Relaxed structures: Tl3Sn on amorphous Al2O3

The learned potential PET-MAD made the oxide and the electrode by melting and quenching. DFT then relaxed the atoms toward forces of 0.1 eV/Å.

A periodic stack of oxide and electrode (Al58O87Sn11Tl32), relaxed in r2SCAN:
188
Lattice="10.5 0 0 0 10.5 0 0 0 28.7038" pbc="T T T"
Al 2.941 9.127 -0.001
O 8.737 2.342 0.199
O 0.72 6.556 0.287
Al 1.478 2.91 0.427
O 6.322 6.636 0.411
O 8.75 8.25 0.448
O 4.23 10.08 0.505
Al 8.263 10.051 0.545
O 8.943 5.731 0.584
O 3.176 2.354 0.76
Al 4.556 1.197 0.946
O 0.095 3.887 1.085
Al 5.031 5.672 1.12
O 1.626 9.313 1.157
O 0.744 1.383 1.441
O 3.4 6.258 1.441
Al 7.377 7.635 1.37
O 6.85 9.256 1.598
Al 10.381 5.536 1.702
Al 9.073 2.214 1.947
O 8.438 0.534 2.046
O 5.637 1.185 2.336
O 7.707 3.317 2.531
O 5.715 4.985 2.545
O 1.052 6.165 2.906
Al 1.866 9.381 2.868
Al 6.836 10.435 2.904
Al 2.747 6.42 3.05
O 7.36 6.919 2.989
Al 7.609 5.042 3.122
Al 0.863 1.196 3.236
Al 6.374 2.44 3.324
O 9.359 5.377 3.316
O 2.566 0.419 3.427
O 10.091 2.425 3.429
O 0.282 9.95 3.572
O 2.69 8.062 3.753
O 3.294 5.112 4.07
Al 5.125 4.877 4.225
O 6.049 9.298 4.186
O 7.184 1.162 4.279
O 5.062 3.085 4.295
Al 0.069 6.07 4.405
Al 6.598 7.612 4.415
O 7.004 4.672 4.769
O 5.236 6.568 4.884
O 1.311 1.863 5.071
Al 10.458 2.993 5.068
Al 2.555 0.661 5.212
O 0.387 7.623 5.231
Al 0.017 9.4 5.232
O 0.755 4.634 5.305
Al 2.398 8.115 5.595
O 4.224 0.89 5.749
Al 2.542 4.832 5.687
Al 5.297 9.942 5.706
Al 7.781 1.215 5.93
O 7.578 7.702 5.853
O 1.692 9.732 5.865
Al 4.849 2.574 5.985
O 8.961 2.679 5.954
O 9.156 10.182 6.038
O 4.142 8.668 6.158
Al 7.661 3.936 6.268
O 2.817 6.51 6.306
O 3.689 3.785 6.438
Al 4.572 6.966 6.514
O 6.535 2.556 6.561
O 6.726 10.355 6.677
Al 7.993 9.112 6.898
O 8.163 5.163 7.316
Al 7.433 6.703 7.508
O 5.691 6.573 7.709
O 8.132 8.119 8.279
Tl 1.488 3.24 8.753
Tl 3.392 0.539 9.231
Tl 5.139 3.665 9.62
Sn 2.394 8.293 10.168
Tl 8.271 2.251 10.307
Tl 5.283 6.992 10.5
Tl 0.508 0.906 10.844
Tl 9.8 4.939 10.805
Sn 2.531 5.401 10.799
Tl 6.995 9.909 11.028
Sn 3.002 2.456 11.689
Tl 8.755 7.573 11.897
Tl 7.036 4.887 12.325
Tl 4.092 9.853 12.302
Tl 5.989 2.016 12.46
Sn 1.108 8.754 12.792
Tl 9.113 0.052 13.252
Tl 9.869 3.035 13.368
Sn 0.955 5.807 13.4
Tl 4.027 5.114 13.538
Tl 6.052 7.681 13.725
Tl 1.797 1.116 14.195
Tl 6.258 0.134 15.148
Tl 8.885 6.485 15.193
Tl 3.093 8.107 15.202
Sn 7.42 3.623 15.333
Tl 4.369 2.515 15.401
Tl 0.268 4.124 16.296
Tl 9.211 9.627 16.387
Tl 4.866 5.252 16.834
Tl 6.333 7.884 16.984
Tl 0.966 1.187 17.204
Sn 8.41 1.904 17.544
Sn 3.829 10.447 17.54
Tl 9.505 7.473 18.513
Tl 8.274 4.694 18.612
Tl 1.867 5.555 18.697
Sn 1.817 8.825 18.916
Tl 6.734 10.297 18.877
Tl 5.156 2.533 19.05
Sn 0.223 3.092 19.932
Sn 2.423 1.183 20.04
Tl 9.829 0.022 20.087
O 1.991 6.303 21.125
O 9.661 7.568 21.429
O 7.879 4.558 21.54
O 4.775 4.695 21.529
O 5.789 1.909 21.741
O 6.713 7.09 21.92
Al 6.469 5.373 21.977
Al 3.393 5.775 21.997
Al 0.578 6.782 22.071
Al 9.308 4.005 22.329
Al 8.281 7.981 22.381
O 7.209 9.452 22.409
Al 6.318 0.494 22.643
Al 5.162 3.251 22.651
O 0.014 5.221 22.937
O 4.104 7.189 22.892
Al 5.64 8.248 22.856
O 4.874 9.902 23.112
O 2.671 5.157 23.516
O 1.22 7.687 23.487
O 6 4.692 23.643
O 9.059 3.158 23.806
O 4.313 2.463 23.99
O 6.807 1.375 24.095
O 8.88 7.573 24.064
Al 1.103 4.817 24.305
Al 2.728 6.899 24.271
O 6.245 7.661 24.428
Al 4.052 10.165 24.598
Al 5.684 6 24.794
O 2.57 0.65 24.899
Al 8.171 2.186 24.871
Al 10.482 7.524 24.954
Al 2.897 2.419 25.076
O 1.329 3.212 25.084
O 3.163 8.703 25.291
Al 5.509 2.014 25.398
O 1.228 6.241 25.394
O 4.083 6.301 25.481
Al 7.779 7.61 25.515
O 0.195 9.291 25.525
O 5.149 0.297 25.82
O 9.496 1.346 25.783
Al 1.802 9.84 25.811
O 7.825 9.378 26.004
O 6.857 6.069 26.149
O 6.993 2.507 26.218
Al 0.128 2.661 26.37
O 4.025 2.771 26.377
Al 9.364 10.168 26.391
O 9.359 7.247 26.525
Al 4.132 7.688 26.526
O 9.862 4.073 26.913
Al 6.32 9.91 26.851
O 5.528 8.423 27.089
O 1.993 10.022 27.506
O 1.023 1.91 27.691
Al 6.477 5.485 27.736
O 3.045 7.519 27.886
Al 7.118 2.296 28.037
O 7.158 0.381 28.052
Al 3.981 3.34 28.079
O 9.762 10.26 28.118
O 7.35 4.115 28.169
O 4.821 4.941 28.217
Al 9.672 7.046 28.24
O 2.357 4.322 28.264
Al 9.108 4.064 28.466
O 5.425 2.292 28.55
Al 2.344 6.039 28.604
Al 0.833 0.313 28.688

A periodic stack of oxide and electrode (Al58O87Sn11Tl32), relaxed in r2SCAN:
188
Lattice="10.5 0 0 0 10.5 0 0 0 28.4437" pbc="T T T"
O 9.934 1.657 0.033
O 2.373 2.445 0.306
O 7.153 3.172 0.283
O 6.842 8.243 0.544
O 2.182 10.469 0.717
Al 8.273 1.895 0.837
Al 2.166 8.636 0.759
Al 0.305 0.126 0.962
O 4.109 8.691 0.978
O 5.125 4.344 1.078
Al 6.952 4.855 1.149
O 0.294 3.844 1.238
Al 1.41 5.333 1.312
O 2.236 7.03 1.555
Al 2.405 1.46 1.726
O 0.505 8.942 1.686
O 10.364 6.051 2.019
O 6.641 6.272 2.319
Al 7.195 7.928 2.291
O 8.631 1.329 2.414
O 0.829 1.149 2.471
Al 4.151 3.999 2.509
O 7.971 4.301 2.482
Al 9.706 4.463 2.482
O 2.642 4.901 2.679
Al 10.465 7.647 2.729
Al 4.48 8.892 2.683
O 3.69 2.236 2.779
O 8.756 8.025 3.138
O 6.182 9.17 3.093
Al 2.65 6.605 3.203
Al 9.951 1.638 3.491
O 3.624 10.13 3.622
O 4.112 7.441 3.653
O 10.039 3.402 3.872
O 5.165 4.46 3.898
Al 7.025 5.227 3.887
O 1.207 7.222 3.992
Al 4.194 1.247 4.145
O 8.95 5.792 4.584
O 5.909 1.14 4.65
Al 6.406 9.912 4.763
O 6.731 6.835 4.869
Al 8.442 7.514 4.919
O 9.824 0.834 5.058
O 7.417 3.876 5.122
Al 9.182 4.188 5.244
Al 5.074 7.297 5.228
O 7.863 9.279 5.42
O 2.717 3.687 5.487
Al 4.3 4.49 5.484
Al 3.345 9.675 5.493
O 5.043 9.055 5.61
O 3.355 0.951 5.722
Al 6.571 2.476 5.809
Al 1.056 7.346 5.798
O 9.942 8.115 5.789
Al 9.479 9.814 6.02
O 4.263 6.076 6.072
O 2.194 8.626 6.095
O 4.987 3.074 6.396
O 10.129 3.368 6.516
O 1.034 5.777 6.5
Al 9.465 1.696 6.731
Al 3.312 2.42 6.718
Al 1.326 4.1 6.66
O 7.751 1.772 6.779
O 9.906 0.176 7.473
O 2.093 2.972 7.793
Tl 3.761 7.389 9.027
Tl 6.716 5.187 9.481
Tl 0.891 0.062 9.647
Tl 4.365 0.319 9.644
Tl 6.744 8.469 10.089
Tl 1.213 3.459 10.401
Tl 9.631 6.074 10.633
Tl 8.583 2.32 10.699
Tl 4.499 3.197 10.845
Tl 1.624 7.612 11.405
Sn 4.868 6.232 11.9
Sn 9.278 9.292 11.879
Sn 6.659 0.521 12.068
Sn 4.176 9.197 12.226
Sn 2.382 4.756 12.928
Tl 0.272 1.403 12.972
Tl 7.659 6.858 13.063
Tl 3.375 1.621 13.225
Tl 6.469 3.555 13.219
Sn 9.458 4.197 13.207
Tl 0.232 7.008 14.17
Tl 3.391 7.494 14.65
Sn 6.054 9.567 14.747
Sn 9.073 9.93 14.806
Tl 4.176 4.439 15.434
Tl 2.012 10.218 15.449
Tl 1.052 3.493 15.665
Tl 8.317 2.274 15.775
Tl 6.315 6.68 15.86
Sn 4.754 1.391 16.113
Tl 9.003 5.248 16.649
Sn 9.799 8.235 17.038
Tl 1.872 6.546 17.254
Tl 0.007 0.963 17.622
Tl 4.432 8.877 17.639
Tl 7.317 10.43 17.695
Tl 6.291 3.481 17.871
Sn 2.929 0.995 18.404
Tl 2.025 3.819 18.696
Tl 4.553 5.985 18.766
Tl 7.473 7.418 18.93
Tl 1.529 8.906 19.478
Tl 10.368 6.137 19.877
Al 3.385 1.272 21.172
O 4.721 2.574 21.297
O 7.825 9.219 21.372
O 7.628 1.684 21.48
O 2.244 0.028 21.644
O 10.061 4.114 21.719
O 10.04 1.368 21.844
O 2.328 2.793 21.822
O 4.665 5.248 21.78
Al 8.659 0.115 22
O 4.854 0.247 22.015
Al 8.983 2.782 22.012
Al 5.968 1.651 22.094
Al 3.796 3.811 22.181
Al 7.411 7.938 22.423
Al 0.794 0.306 22.459
Al 1.104 3.89 22.496
O 5.577 7.951 22.508
O 7.326 6.079 22.778
Al 5.522 6.217 22.835
O 10.12 9.524 22.752
O 2.229 5.186 22.876
Al 4.699 9.383 23.072
O 8.413 3.327 23.661
O 8.266 0.383 23.755
O 6.142 2.182 23.753
O 4.005 3.68 24.036
Al 8.235 5.087 23.973
O 8.003 8.226 24.068
O 1.125 0.713 24.201
O 0.72 3.47 24.239
O 3.283 9.322 24.211
Al 3.258 5.261 24.276
Al 9.302 9.453 24.349
O 4.815 6.157 24.519
Al 7.762 1.855 24.635
O 5.652 9.718 24.571
O 9.658 5.689 24.85
Al 1.786 9.794 25.008
Al 5.122 2.739 25.114
Al 0.472 2.015 25.178
O 0.31 8.877 25.301
Al 6.959 8.869 25.344
Al 0.579 4.826 25.354
O 7.336 5.197 25.545
O 2.149 5.676 25.612
Al 4.232 10.183 25.601
O 4.057 1.464 25.714
O 9.347 1.615 25.744
O 6.636 1.88 26.083
Al 5.678 5.834 26.095
O 8.337 9.669 26.082
O 5.122 4.114 26.537
O 6.545 7.538 26.494
O 2.623 10.226 26.51
O 1.461 2.299 26.579
Al 8.834 5.393 26.604
O 10.232 4.3 26.879
Al 0.127 8.357 26.978
Al 9.069 0.486 27.133
O 5.299 9.752 27.061
Al 2.942 1.448 27.244
Al 2.64 6.297 27.243
O 9.371 7.133 27.157
O 4.375 6.759 27.302
Al 6.114 0.811 27.389
O 1.71 7.813 27.599
Al 7.77 7.392 27.789
O 10.23 9.815 27.86
Al 5.19 8.245 28.032
O 4.769 1.693 28.149
Al 0.806 3.226 28.062
Al 5.449 3.313 28.1
O 7.639 5.66 28.127
O 7.623 0.588 28.244
O 1.98 4.988 28.155

A periodic stack of oxide and electrode (Al58O87Sn11Tl32), relaxed in r2SCAN:
188
Lattice="10.5 0 0 0 10.5 0 0 0 28.6723" pbc="T T T"
O 8.833 8.801 0.002
O 0.69 0.349 0.262
O 6.481 0.407 0.333
O 8.698 2.14 0.429
O 6.237 7.792 0.413
Al 7.138 9.258 0.627
Al 6.983 6.245 0.683
Al 9.911 7.578 0.75
Al 10.209 1.498 1.034
Al 3.922 6.375 1.306
Al 2.783 1.857 1.437
O 5.503 5.419 1.44
Al 2.393 9.121 1.464
O 8.537 6.759 1.613
Al 7.556 1.263 1.72
O 0.911 8.004 1.745
O 1.088 2.285 2.038
O 3.735 3.188 2.084
O 2.833 0.229 2.233
O 3.674 8 2.214
O 6.53 2.53 2.295
O 2.638 5.593 2.336
O 7.406 9.928 2.302
Al 5.456 3.848 2.439
O 9.325 1.13 2.562
Al 1.454 6.755 3.004
Al 8.692 6.334 3.291
Al 0.135 1.729 3.53
Al 2.995 4.101 3.45
O 10.441 5.927 3.458
O 7.681 5.012 3.776
O 4.672 4.577 3.919
Al 7.291 9.28 3.902
Al 2.792 0.597 3.987
O 8.515 7.93 4.13
Al 4.014 8.127 4.054
O 5.882 8.255 4.246
O 2.124 7.743 4.316
O 1.057 0.448 4.423
O 3.114 2.289 4.426
O 10.223 3.06 4.548
O 1.903 4.795 4.707
O 3.796 9.847 4.672
Al 0.113 4.787 4.884
O 7.294 0.066 5.204
Al 7.729 4.718 5.501
Al 4.806 5.196 5.54
O 4.268 6.903 5.465
O 5.813 2.79 5.612
O 9.24 5.786 5.745
Al 9.032 7.581 5.8
Al 4.133 2.502 5.91
Al 5.919 7.539 5.95
Al 1.659 7.819 6.049
O 10.47 8.548 6.015
Al 7.102 1.764 6.123
O 6.389 5.726 6.136
Al 0.635 10.239 6.066
O 8.277 3.14 6.244
Al 10.003 2.66 6.353
O 3.72 4.164 6.543
Al 2.078 4.824 6.546
Al 3.836 9.992 6.489
O 7.582 8.162 6.625
O 10.231 1.015 6.729
O 0.563 3.981 6.719
O 2.162 9.428 6.671
Al 6.908 9.81 6.85
O 3.848 1.139 6.894
O 5.28 9.038 6.878
O 1.777 6.433 6.99
O 7.017 0.837 7.61
Tl 5.214 1.408 9.614
Tl 3.45 5.128 9.931
Tl 6.909 6.945 9.923
Tl 8.847 2.872 10.032
Tl 8.973 10.108 10.353
Tl 0.111 6.735 10.532
Tl 1.97 1.116 10.553
Tl 3.45 8.404 10.837
Tl 6.099 4.083 11.287
Tl 0.783 3.897 11.744
Sn 6.174 9.403 11.775
Tl 8.573 5.11 12.508
Sn 0.929 9.135 12.462
Tl 7.075 1.573 12.577
Sn 3.602 3.191 12.574
Sn 10.149 1.338 12.753
Sn 2.342 6.208 12.885
Tl 5.365 6.553 12.873
Tl 8.662 8.121 12.945
Tl 3.65 0.18 13.179
Tl 6.062 9.017 14.926
Tl 0.067 5.166 14.954
Tl 7.842 3.215 15.178
Tl 1.597 8.364 15.391
Tl 8.739 0.102 15.559
Tl 0.922 1.799 15.65
Tl 4.457 3.105 15.593
Sn 3.536 6.194 15.925
Sn 6.472 5.915 16.048
Sn 3.439 0.115 16.412
Tl 9.12 7.592 16.395
Sn 1.867 4.138 17.295
Tl 6.211 0.777 17.404
Tl 5.003 8.283 17.905
Tl 0.651 9.96 17.939
Tl 9.319 4.902 18.089
Tl 9.194 1.93 18.168
Sn 6.28 3.76 18.161
Tl 1.181 6.939 18.393
Tl 8.008 9.244 18.808
Tl 3.409 2.055 18.902
Tl 4.02 5.605 19.434
Sn 7.096 6.408 19.517
Al 8.779 10.048 21.365
O 10.495 9.216 21.516
O 9.777 1.038 21.639
O 7.041 6.234 21.817
O 7.439 0.729 21.935
Al 8.482 2.238 21.949
O 3.282 6.95 21.851
O 2.694 10.166 21.869
O 4.891 1.555 22.005
O 7.197 3.522 21.985
O 1.617 1.988 22.092
O 4.066 4.189 22.088
O 5.372 9.007 22.094
Al 0.839 0.192 22.159
O 9.782 6.219 22.241
Al 3.52 8.617 22.299
Al 3.197 1.31 22.42
Al 5.481 3.253 22.413
O 9.579 3.582 22.404
Al 8.348 5.067 22.425
Al 5.907 0.179 22.547
Al 6.691 7.8 22.528
Al 9.902 7.929 22.523
O 8.239 8.684 22.513
Al 3.127 5.479 22.807
Al 0.749 3.293 22.935
O 1.431 4.929 23.228
O 0.885 10.377 23.924
Al 10.485 5.903 24.021
O 0.337 7.678 24.039
O 3.224 8.437 24.034
O 3.224 1.471 24.185
O 5.581 3.097 24.192
O 8.52 5.5 24.198
O 6.22 7.485 24.225
O 5.698 0.202 24.285
O 3.966 5.699 24.439
O 0.66 2.685 24.597
Al 4.451 7.392 24.798
Al 1.655 1.097 25.005
Al 1.474 8.804 24.979
Al 4.771 1.693 25.054
Al 7.332 6.376 25.194
Al 4.973 4.413 25.262
O 0.281 5.395 25.786
Al 5.874 9.801 25.849
O 6.146 5.424 25.967
O 2.274 10.147 25.971
O 4.053 3.152 26.098
Al 0.484 3.515 26.187
O 2.165 7.43 26.23
O 4.773 8.378 26.282
O 8.523 7.018 26.376
O 7.467 9.559 26.376
O 0.046 9.231 26.546
O 5.085 0.728 26.56
O 1.421 1.88 26.724
Al 8.888 8.743 26.841
O 9.393 3.726 26.97
Al 9.335 5.584 27.129
Al 1.601 6.05 27.225
Al 2.84 2.832 27.272
Al 3.387 8.09 27.346
O 1.826 4.27 27.353
Al 1.286 10.208 27.435
O 6.366 2.916 27.809
Al 7.982 3.382 28.037
Al 5.451 1.509 28.078
O 0.071 6.436 28.197
O 7.954 5.164 28.344
O 3.217 6.595 28.359
O 2.626 9.266 28.411
O 3.62 1.868 28.544

A periodic stack of oxide and electrode (Al58O87Sn11Tl32), relaxed in r2SCAN:
188
Lattice="10.5 0 0 0 10.5 0 0 0 28.2121" pbc="T T T"
O 8.409 10.41 0.231
O 8.224 2.513 0.454
Al 5.066 4.698 0.507
Al 7.812 6.605 0.644
O 5.495 2.932 0.738
O 6.045 6.099 0.76
O 3.341 4.853 0.987
O 4.744 0.276 1.11
O 3.909 8.065 1.095
O 0.819 5.951 1.31
Al 2.263 7.175 1.254
Al 3.091 9.738 1.293
Al 0.908 1.666 1.38
O 7.156 8.11 1.639
Al 7.066 2.747 1.705
Al 8.663 0.245 1.899
O 1.725 3.083 1.891
Al 5.459 7.587 1.949
O 2.314 0.707 1.981
O 1.629 8.718 2.012
O 8.57 6.256 2.301
O 10.023 1.313 2.416
O 7.136 1.042 2.494
Al 2.282 4.68 2.509
O 9.389 9.3 2.592
Al 5.526 0.317 2.71
Al 10.23 5.854 2.729
O 6.878 4.034 2.812
O 2.729 6.418 2.873
Al 8.357 7.941 2.963
Al 2.878 2.058 3.124
O 5.364 9.122 3.121
O 5.354 6.552 3.491
Al 0.582 8.773 3.498
O 3.431 3.736 3.56
O 4.463 1.312 3.715
O 0.725 4.755 3.669
O 10.073 7.282 3.87
Al 6.59 5.277 3.982
Al 10.477 1.183 4.102
O 1.635 1.705 4.363
Al 3.516 6.898 4.378
O 7.639 8.01 4.621
Al 5.986 8.726 4.748
O 0.131 10.032 4.694
O 1.983 8.128 4.863
O 9.138 1.793 5.061
Al 4.011 4.106 5.19
O 7.973 5.456 5.226
O 6.195 10.432 5.286
O 5.657 4.609 5.361
Al 1.167 4.817 5.384
O 2.891 5.489 5.433
Al 4.85 1.282 5.531
Al 9.068 6.903 5.464
O 4.474 8.079 5.474
Al 7.586 1.006 5.832
O 6.388 2.267 6.04
O 3.375 0.255 6.109
Al 2.104 1.716 6.116
O 3.678 2.638 6.067
O 0.169 6.033 6.119
Al 3.106 9.034 6.124
O 0.996 3.321 6.272
Al 7.11 3.993 6.373
Al 0.995 7.555 6.424
Al 10.012 10.046 6.421
O 9.869 8.276 6.492
Al 9.958 2.453 6.605
O 0.572 0.974 6.876
O 8.508 0.153 6.982
O 8.608 3.377 7.126
O 2.147 8.365 7.406
Tl 6.147 5.465 8.803
Tl 3.111 5.86 8.858
Tl 5.947 8.641 9.262
Tl 7.867 2.887 9.618
Tl 0.543 4.09 9.903
Tl 4.005 2.709 9.982
Tl 8.66 0.043 10.522
Tl 3.337 10.262 10.47
Tl 0.678 6.998 10.895
Sn 8.414 5.633 11.088
Tl 0.866 1.386 11.652
Tl 4.302 7.545 11.867
Tl 5.991 0.776 12.121
Tl 5.847 4.404 12.125
Sn 2.866 4.97 12.056
Sn 7.397 8.204 12.07
Tl 0.076 9.123 12.841
Tl 8.558 2.41 12.962
Sn 3.486 2.195 13.135
Sn 2.998 9.786 13.582
Tl 0.593 3.822 13.915
Tl 9.074 6.324 14.148
Tl 1.909 6.786 14.543
Tl 5.836 8.768 14.647
Tl 6.46 1.062 15.647
Sn 4.364 3.693 15.554
Tl 7.353 4.098 15.737
Tl 8.799 9.219 15.666
Sn 9.457 1.657 16.197
Sn 4.594 6.615 16.207
Tl 1.322 9.772 16.289
Tl 1.946 2.177 16.788
Sn 7.712 6.813 17.151
Tl 4.169 10.212 17.298
Tl 10.008 4.535 17.491
Tl 0.25 7.394 17.849
Sn 4.957 2.45 18.137
Tl 2.538 4.74 18.385
Sn 3.288 7.652 18.552
Tl 8.044 2.482 18.783
Tl 8.91 9.955 19.041
Tl 5.783 5.398 19.076
Tl 6.083 8.501 19.978
O 9.741 5.726 20.59
O 0.239 0.256 21.154
O 3.152 0.102 21.445
Al 10.442 6.998 21.545
O 1.467 8.004 21.641
Al 9.26 4.477 21.674
Al 1.583 9.82 21.667
O 8.059 1.451 21.857
Al 9.765 1.362 22.024
O 10.402 3.095 21.952
O 7.554 4.17 22.003
O 5.181 2.632 22.134
Al 3.772 1.5 22.215
O 9.298 7.958 22.396
Al 6.922 2.574 22.457
O 2.808 3.003 22.546
O 1.07 5.681 22.511
O 6.511 7.036 22.495
Al 1.308 3.868 22.73
Al 2.365 6.942 22.896
O 3.663 5.611 22.961
Al 4.342 3.957 23.128
O 3.836 8.052 23.08
Al 7.799 8.167 23.212
Al 7.454 5.595 23.282
O 9.223 5.276 23.362
Al 5.017 6.723 23.495
O 1.727 9.999 23.495
O 4.261 0.673 23.803
O 9.745 0.848 23.804
O 5.89 4.876 23.771
Al 3.446 9.6 23.789
O 7.267 9.673 23.777
O 6.841 1.936 24.223
Al 8.034 0.579 24.35
Al 0.174 5.759 24.348
O 0.959 4.097 24.433
Al 0.648 0.231 24.65
O 7.73 7.006 24.59
O 1.45 7.111 24.563
O 4.47 3.288 24.838
Al 5.2 1.692 24.912
O 5.133 6.621 25.333
O 3.39 9.001 25.481
O 1.316 1.631 25.569
Al 5.348 4.791 25.581
Al 0.565 3.23 25.883
O 10.018 5.663 25.995
Al 6.745 7.115 26.05
Al 1.808 8.163 26.005
O 8.304 0.332 26.116
O 0.867 9.704 26.081
O 9.355 2.996 26.336
O 6.985 5.085 26.334
O 5.045 0.908 26.531
Al 8.655 4.642 26.672
O 6.034 8.895 26.672
Al 4.459 9.656 26.709
Al 1.711 0.665 27.048
O 4.399 4.489 27.067
O 1.247 4.237 27.224
Al 7.697 9.432 27.185
O 7.982 7.648 27.325
Al 8.967 1.48 27.461
O 1.611 7.182 27.518
O 2.949 2.122 27.734
Al 0.338 5.81 27.686
O 2.941 10.013 27.718
Al 2.846 3.891 27.767
O 0.302 1.238 28.005
Al 4.595 1.602 28.148
O 9.073 5.412 28.209

A periodic stack of oxide and electrode (Al58O87Sn11Tl32), relaxed in r2SCAN:
188
Lattice="10.5 0 0 0 10.5 0 0 0 27.7775" pbc="T T T"
Al 10.189 3.612 0.323
O 2.19 6.209 0.437
O 7.222 5.972 0.576
Al 0.545 6.626 0.597
O 1.477 3.494 0.98
O 4.588 1.981 1.102
O 9.369 2.178 1.123
O 4.406 4.881 1.105
O 10.125 5.214 1.237
O 6.97 0.489 1.343
O 6.826 3.507 1.288
O 2.765 9.851 1.265
Al 5.185 0.172 1.397
Al 10.231 0.632 1.49
Al 7.553 9.283 1.65
Al 7.691 2.037 1.676
O 0.546 7.973 1.801
O 5.768 8.906 1.841
Al 5.159 3.459 1.906
Al 3.097 5.816 1.857
O 1.144 1.31 2.211
Al 7.245 6.167 2.344
Al 2.098 8.619 2.331
O 9.236 9.883 2.287
O 8.057 7.736 2.535
O 3.366 7.448 2.58
Al 1.625 3.154 2.715
Al 2.7 0.631 2.797
Al 9.834 4.987 2.976
O 4.468 0.315 3.082
Al 5.009 7.927 3.114
Al 9.696 8.17 3.063
O 2.395 4.904 3.22
O 8.116 4.875 3.198
O 5.755 6.331 3.261
O 7.705 2.134 3.396
O 2.85 2.25 3.607
O 0.105 3.54 3.596
O 5.568 3.697 3.608
O 10.148 6.487 3.689
O 1.852 9.758 3.691
Al 7.356 3.696 4.317
O 5.06 8.805 4.641
Al 5.119 0.086 4.746
Al 5.103 5.044 4.709
O 9.92 0.864 4.809
Al 8.159 1.234 4.842
O 10.113 8.602 4.772
Al 2.562 5.411 5.038
Al 0.597 10.018 4.994
Al 10.336 2.619 5.13
O 4.026 6.432 5.171
O 6.715 0.461 5.274
Al 2.999 2.456 5.364
Al 10.288 6.884 5.419
O 8.608 2.917 5.499
O 3.682 4.064 5.506
O 6.642 4.826 5.58
O 3.842 0.908 5.802
O 1.266 6.135 5.829
O 1.353 2.627 5.923
Al 4.734 7.792 6.081
O 8.947 6.465 6.387
O 1.359 10.142 6.506
Al 7.327 6.06 6.664
O 6.127 7.236 6.905
Al 2.987 10.316 7.042
O 3.845 8.841 7.095
Tl 0.254 1.192 8.23
Tl 5.724 1.984 8.829
Tl 9.428 7.341 9.205
Tl 5.301 8.953 9.251
Tl 7.031 5.049 9.451
Sn 2.968 0.801 9.693
Tl 8.576 2.437 10.308
Tl 3.493 3.864 10.419
Tl 1.072 5.708 10.746
Tl 2.031 8.81 10.913
Sn 9.331 9.936 10.99
Tl 4.44 6.659 11.224
Tl 0.839 2.478 11.581
Sn 6.582 0.447 11.749
Sn 7.327 7.802 11.749
Tl 5.921 3.818 12.245
Tl 8.883 5.056 12.287
Tl 3.732 1.574 12.669
Tl 10.424 7.793 12.958
Tl 4.385 9.011 13.225
Tl 8.241 2.199 13.705
Tl 2.524 5.748 13.756
Tl 0.571 0.276 14.281
Tl 7.81 9.598 14.481
Tl 0.411 3.501 14.814
Tl 5.848 5.904 15.161
Tl 5.706 2.835 15.622
Tl 9.191 5.95 15.615
Sn 1.498 7.969 15.727
Tl 3.252 0.72 15.982
Sn 3.176 4.242 16.307
Sn 4.468 8.316 16.403
Tl 8.485 2.359 16.951
Sn 7.496 7.904 17.185
Tl 9.798 10.194 17.252
Tl 6.104 0.213 17.456
Sn 1.213 2.355 17.62
Sn 10.48 7.42 18.156
Tl 3.166 6.401 18.332
Sn 9.941 4.569 18.363
Tl 6.765 5.055 18.368
Tl 4.442 2.768 18.941
Tl 2.303 9.643 18.941
O 2.773 3.909 20.521
O 3.917 8.868 20.941
O 7.3 5.216 21.008
Al 8.931 4.519 21.051
O 6.986 10.322 21.183
Al 2.733 5.497 21.268
O 8.488 2.726 21.362
O 9.589 8.436 21.354
Al 1.892 2.866 21.579
O 0.287 3.678 21.568
O 1.785 7.052 21.566
O 6.456 7.899 21.583
Al 5.423 9.419 21.582
Al 7.989 8.871 21.711
O 0.919 1.295 21.78
Al 6.107 6.152 21.82
Al 7.384 1.439 21.929
O 4.356 5.834 21.895
Al 0.089 7.315 22.187
Al 9.923 2.151 22.305
O 9.756 5.741 22.27
Al 3.014 8.207 22.283
O 6.002 2.083 22.649
O 2.99 2.044 22.839
O 8.831 0.799 22.902
O 2.127 4.872 23.008
O 1.973 9.415 23.047
Al 1.887 0.664 23.11
O 4.873 10.072 23.077
Al 0.336 4.638 23.238
O 7.928 8.823 23.511
Al 4.583 2.34 23.56
O 6.477 6.098 23.63
O 10.347 3.004 23.831
Al 3.619 5.529 23.801
O 3.576 7.385 23.761
O 4.749 4.072 23.986
O 0.315 7.592 24.031
Al 6.903 7.668 24.335
Al 8.643 10.282 24.331
Al 6.35 4.572 24.573
O 1.097 0.455 24.694
O 7.714 3.453 24.653
Al 1.172 9.094 24.662
Al 5.436 10.294 24.675
O 10.159 5.181 24.906
O 7.091 0.306 25.019
O 4.661 1.377 25.108
O 5.569 8.546 25.133
Al 9.535 3.519 25.346
Al 9.75 6.821 25.308
O 9.773 9.383 25.378
Al 7.482 1.92 25.561
O 3.483 5.856 25.58
Al 3.976 7.625 25.576
O 9.197 1.545 25.667
O 7.936 7.071 25.663
O 2.596 8.891 25.975
Al 0.378 1.104 26.208
O 6.045 4.924 26.293
O 0.543 2.98 26.532
O 3.745 3.42 26.789
Al 4.812 1.903 26.93
O 6.512 2.428 26.874
O 2.127 1.126 26.995
O 8.832 4.024 26.993
Al 4.361 5.253 27.006
O 10.286 7.383 26.962
O 4.995 7.112 27.099
Al 9.475 9.002 27.073
Al 6.805 7.255 27.186
Al 2.187 2.868 27.286
Al 2.969 10.107 27.289
O 4.68 0.065 27.359
Al 7.167 4.265 27.505
O 10.378 10.436 27.624
O 7.854 8.701 27.729
